Relaxed structures: Hf2IrAl3

One point defect at a time was put into Hf2IrAl3: Hf-on-Al antisite; Ir vacancy; Hf-on-Ir antisite. The perfect cell has 24 atoms. Its lattice was held, and the atoms relaxed.

Hf2IrAl3 (R-3m), relaxed in OFR2 (VASP):
{"group": "R-3m", "cell": {"a": 5.2, "c": 12.586}, "sites": [["Al", "9d", 0, 0.5, 0.5], ["Hf", "6c", 0, 0, 0.3716], ["Ir", "3a", 0, 0, 0]]}

A neutral Hf-on-Al antisite in Hf2IrAl3 (R-3m), 24-atom cell, relaxed in r2SCAN (our DFT code):
{"group": "C2/m", "cell": {"a": 10.361, "b": 10.449, "c": 7.358, "beta": 90.69}, "sites": [["Al", "2b", 0, 0.5, 0], ["Al", "4f", 0.25, 0.25, 0.5], ["Al", "8j", 0.1228, 0.126, 0.7364], ["Al", "8j", 0.13, 0.3759, 0.7533], ["Hf", "2a", 0, 0, 0], ["Hf", "4i", 0.124, 0, 0.3691], ["Hf", "4i", 0.1249, 0.5, 0.3778], ["Hf", "8j", 0.1256, 0.2546, 0.1286], ["Ir", "4h", 0, 0.2637, 0.5], ["Ir", "4i", 0.2452, 0.5, 0.0119]]}

A neutral Hf-on-Al antisite in Hf2IrAl3 (R-3m), 24-atom cell, relaxed in PBEsol (our DFT code):
{"group": "C2/m", "cell": {"a": 10.323, "b": 10.41, "c": 7.33, "beta": 90.69}, "sites": [["Al", "2b", 0, 0.5, 0], ["Al", "4f", 0.25, 0.25, 0.5], ["Al", "8j", 0.1234, 0.1257, 0.7366], ["Al", "8j", 0.13, 0.3756, 0.7534], ["Hf", "2a", 0, 0, 0], ["Hf", "4i", 0.1239, 0, 0.369], ["Hf", "4i", 0.1247, 0.5, 0.3774], ["Hf", "8j", 0.1251, 0.2541, 0.1279], ["Ir", "4h", 0, 0.2628, 0.5], ["Ir", "4i", 0.2457, 0.5, 0.0115]]}

A neutral Hf-on-Al antisite in Hf2IrAl3 (R-3m), 24-atom cell, relaxed in LDA (VASP):
{"group": "C2/m", "cell": {"a": 10.259, "b": 10.334, "c": 7.281, "beta": 90.59}, "sites": [["Al", "2b", 0, 0.5, 0], ["Al", "4f", 0.25, 0.25, 0.5], ["Al", "8j", 0.1235, 0.1256, 0.736], ["Al", "8j", 0.1302, 0.3755, 0.7537], ["Hf", "2a", 0, 0, 0], ["Hf", "4i", 0.124, 0, 0.3686], ["Hf", "4i", 0.1248, 0.5, 0.3774], ["Hf", "8j", 0.1247, 0.2539, 0.1277], ["Ir", "4h", 0, 0.263, 0.5], ["Ir", "4i", 0.246, 0.5, 0.0117]]}

A neutral Hf-on-Al antisite in Hf2IrAl3 (R-3m), 24-atom cell, relaxed in OFR2 (VASP):
{"group": "C2/m", "cell": {"a": 10.318, "b": 10.399, "c": 7.325, "beta": 90.64}, "sites": [["Al", "2b", 0, 0.5, 0], ["Al", "4f", 0.25, 0.25, 0.5], ["Al", "8j", 0.1227, 0.1261, 0.7365], ["Al", "8j", 0.13, 0.3759, 0.7535], ["Hf", "2a", 0, 0, 0], ["Hf", "4i", 0.124, 0, 0.3692], ["Hf", "4i", 0.1251, 0.5, 0.3778], ["Hf", "8j", 0.1253, 0.2544, 0.1282], ["Ir", "4h", 0, 0.2641, 0.5], ["Ir", "4i", 0.2457, 0.5, 0.0122]]}

A neutral Ir vacancy in Hf2IrAl3 (R-3m), 24-atom cell, relaxed in r2SCAN (our DFT code):
{"group": "R-3m", "cell": {"a": 10.449, "c": 12.636}, "sites": [["Al", "18g", 0, 0.2488, 0.5], ["Al", "18h", 0.0837, 0.1675, 0.161], ["Hf", "6c", 0, 0, 0.3704], ["Hf", "18h", 0.0071, 0.5036, 0.3732], ["Ir", "9e", 0, 0.5, 0]]}

A neutral Ir vacancy in Hf2IrAl3 (R-3m), 24-atom cell, relaxed in PBEsol (our DFT code):
{"group": "R-3m", "cell": {"a": 10.41, "c": 12.589}, "sites": [["Al", "18g", 0, 0.2489, 0.5], ["Al", "18h", 0.0836, 0.1672, 0.1605], ["Hf", "6c", 0, 0, 0.3698], ["Hf", "18h", 0.0077, 0.5039, 0.3731], ["Ir", "9e", 0, 0.5, 0]]}

A neutral Ir vacancy in Hf2IrAl3 (R-3m), 24-atom cell, relaxed in LDA (VASP):
{"group": "R-3m", "cell": {"a": 10.334, "c": 12.519}, "sites": [["Al", "18g", 0, 0.2488, 0.5], ["Al", "18h", 0.0835, 0.1671, 0.1603], ["Hf", "6c", 0, 0, 0.3695], ["Hf", "18h", 0.008, 0.504, 0.3729], ["Ir", "9e", 0, 0.5, 0]]}

A neutral Ir vacancy in Hf2IrAl3 (R-3m), 24-atom cell, relaxed in OFR2 (VASP):
{"group": "R-3m", "cell": {"a": 10.399, "c": 12.586}, "sites": [["Al", "18g", 0, 0.2488, 0.5], ["Al", "18h", 0.0837, 0.1673, 0.1609], ["Hf", "6c", 0, 0, 0.3701], ["Hf", "18h", 0.0074, 0.5037, 0.3732], ["Ir", "9e", 0, 0.5, 0]]}

A neutral Hf-on-Ir antisite in Hf2IrAl3 (R-3m), 24-atom cell, relaxed in r2SCAN (our DFT code):
{"group": "R-3m", "cell": {"a": 10.449, "c": 12.636}, "sites": [["Al", "18g", 0, 0.2475, 0.5], ["Al", "18h", 0.0856, 0.1712, 0.173], ["Hf", "3a", 0, 0, 0], ["Hf", "6c", 0, 0, 0.3752], ["Hf", "18h", 0.0011, 0.5006, 0.372], ["Ir", "9e", 0, 0.5, 0]]}

A neutral Hf-on-Ir antisite in Hf2IrAl3 (R-3m), 24-atom cell, relaxed in PBEsol (our DFT code):
{"group": "R-3m", "cell": {"a": 10.41, "c": 12.589}, "sites": [["Al", "18g", 0, 0.2476, 0.5], ["Al", "18h", 0.0853, 0.1706, 0.1733], ["Hf", "3a", 0, 0, 0], ["Hf", "6c", 0, 0, 0.3749], ["Hf", "18h", 0.0011, 0.5006, 0.3718], ["Ir", "9e", 0, 0.5, 0]]}

A neutral Hf-on-Ir antisite in Hf2IrAl3 (R-3m), 24-atom cell, relaxed in LDA (VASP):
{"group": "R-3m", "cell": {"a": 10.334, "c": 12.519}, "sites": [["Al", "18g", 0, 0.2475, 0.5], ["Al", "18h", 0.0852, 0.1704, 0.1733], ["Hf", "3a", 0, 0, 0], ["Hf", "6c", 0, 0, 0.3747], ["Hf", "18h", 0.0009, 0.5005, 0.3715], ["Ir", "9e", 0, 0.5, 0]]}

A neutral Hf-on-Ir antisite in Hf2IrAl3 (R-3m), 24-atom cell, relaxed in OFR2 (VASP):
{"group": "R-3m", "cell": {"a": 10.399, "c": 12.586}, "sites": [["Al", "18g", 0, 0.2474, 0.5], ["Al", "18h", 0.0855, 0.1709, 0.173], ["Hf", "3a", 0, 0, 0], ["Hf", "6c", 0, 0, 0.3751], ["Hf", "18h", 0.0011, 0.5006, 0.372], ["Ir", "9e", 0, 0.5, 0]]}
